Relaxed crystal structures

Ag2CdSiSeS3 (Cm), relaxed in HSE06:
{"group": "Cm", "cell": {"a": 8.014, "b": 7.901, "c": 7.092, "beta": 123.91}, "sites": [["Ag", "4b", 0, 0.2342, 0], ["Cd", "2a", 0.4913, 0, 0.4875], ["Si", "2a", 0.9824, 0, 0.4835], ["Se", "2a", 0.3251, 0, 0.7234], ["S", "2a", 0.8765, 0, 0.7011], ["S", "4b", 0.3796, 0.283, 0.266]]}

AgInSeS (I212121), relaxed in HSE06:
{"group": "I2_12_12_1", "cell": {"a": 6.093, "b": 5.972, "c": 11.628}, "sites": [["Ag", "4c", 0, 0.25, 0.3604], ["In", "4c", 0, 0.25, 0.8733], ["S", "4a", 0.2721, 0, 0.25], ["Se", "4b", 0.25, 0.4986, 0]]}

AgGa3As2S2 (P-4m2), relaxed in HSE06:
{"group": "P-4m2", "cell": {"a": 3.931, "c": 11.63}, "sites": [["Ag", "1a", 0, 0, 0], ["S", "2g", 0, 0.5, 0.1426], ["Ga", "2f", 0.5, 0.5, 0.2532], ["As", "2g", 0, 0.5, 0.6238], ["Ga", "1d", 0, 0, 0.5]]}

AgGa2AsS2 (P-4m2), relaxed in HSE06:
{"group": "P-4m2", "cell": {"a": 3.885, "c": 17.681}, "sites": [["Ga", "1a", 0, 0, 0], ["S", "2g", 0, 0.5, 0.0726], ["Ag", "2f", 0.5, 0.5, 0.1672], ["S", "2g", 0, 0.5, 0.7376], ["Ga", "2e", 0, 0, 0.336], ["As", "2g", 0, 0.5, 0.4178], ["Ga", "1c", 0.5, 0.5, 0.5]]}

AgGa3As2S2 (Pmc21), relaxed in HSE06:
{"group": "Pmc2_1", "cell": {"a": 3.915, "b": 13.972, "c": 6.568}, "sites": [["Ag", "2b", 0.5, 0.085, 0.502], ["Ga", "2a", 0, 0.1734, -0.0118], ["Ga", "2a", 0, 0.3319, 0.4499], ["Ga", "2b", 0.5, 0.4169, -0.0481], ["S", "2b", 0.5, 0.0925, 0.8892], ["S", "2a", 0, 0.1774, 0.3368], ["As", "2a", 0, 0.3311, 0.8263], ["As", "2b", 0.5, 0.4179, 0.3261]]}

AgInGa2As2S2 (Pmc21), relaxed in HSE06:
{"group": "Pmc2_1", "cell": {"a": 4.015, "b": 14.271, "c": 6.652}, "sites": [["Ag", "2b", 0.5, 0.0919, 0.5], ["In", "2a", 0, 0.1734, -0.0168], ["Ga", "2a", 0, 0.3361, 0.4491], ["Ga", "2b", 0.5, 0.4215, -0.0503], ["S", "2b", 0.5, 0.0819, 0.8827], ["S", "2a", 0, 0.1823, 0.3561], ["As", "2a", 0, 0.3413, 0.8219], ["As", "2b", 0.5, 0.4167, 0.3226]]}

AgGa3SbAsS2 (Pmc21), relaxed in HSE06:
{"group": "Pmc2_1", "cell": {"a": 4.013, "b": 14.126, "c": 6.742}, "sites": [["Ag", "2b", 0.5, 0.089, 0.553], ["Ga", "2a", 0, 0.164, 0.0351], ["Ga", "2a", 0, 0.3279, 0.4671], ["Ga", "2b", 0.5, 0.4256, -0.0052], ["S", "2b", 0.5, 0.087, 0.9334], ["S", "2a", 0, 0.1718, 0.3756], ["Sb", "2a", 0, 0.33, 0.859], ["As", "2b", 0.5, 0.4137, 0.358]]}

AgInGa2As2S2 (Pmm2), relaxed in HSE06:
{"group": "Pmm2", "cell": {"a": 4.026, "b": 4.016, "c": 23.584}, "sites": [["In", "1a", 0, 0, 0], ["S", "1b", 0, 0.5, 0.0619], ["Ag", "1d", 0.5, 0.5, 0.1296], ["S", "1c", 0.5, 0, 0.198], ["In", "1a", 0, 0, 0.2601], ["As", "1b", 0, 0.5, 0.3297], ["Ga", "1d", 0.5, 0.5, 0.3891], ["As", "1c", 0.5, 0, 0.4495], ["Ga", "1a", 0, 0, 0.5095], ["As", "1b", 0, 0.5, 0.5698], ["Ga", "1d", 0.5, 0.5, 0.6299], ["As", "1c", 0.5, 0, 0.6899], ["Ga", "1a", 0, 0, 0.7491], ["S", "1b", 0, 0.5, 0.8024], ["Ag", "1d", 0.5, 0.5, 0.8701], ["S", "1c", 0.5, 0, 0.9384]]}

AgInGa2As2S2 (Pmc21), relaxed in HSE06:
{"group": "Pmc2_1", "cell": {"a": 4.012, "b": 28.573, "c": 6.655}, "sites": [["In", "2a", 0, 0.0419, 0.4897], ["S", "2a", 0, 0.0387, 0.8607], ["Ag", "2b", 0.5, 0.0846, -0.0001], ["S", "2b", 0.5, 0.0868, 0.3834], ["Ag", "2b", 0.5, 0.1739, 0.4972], ["S", "2b", 0.5, 0.1705, 0.8809], ["In", "2a", 0, 0.2159, -0.017], ["S", "2a", 0, 0.22, 0.3558], ["Ga", "2a", 0, 0.2969, 0.449], ["As", "2a", 0, 0.2996, 0.8218], ["Ga", "2b", 0.5, 0.3395, -0.0495], ["As", "2b", 0.5, 0.3375, 0.3232], ["Ga", "2b", 0.5, 0.4185, 0.4499], ["As", "2b", 0.5, 0.4201, 0.823], ["Ga", "2a", 0, 0.4602, -0.0496], ["As", "2a", 0, 0.4589, 0.3234]]}
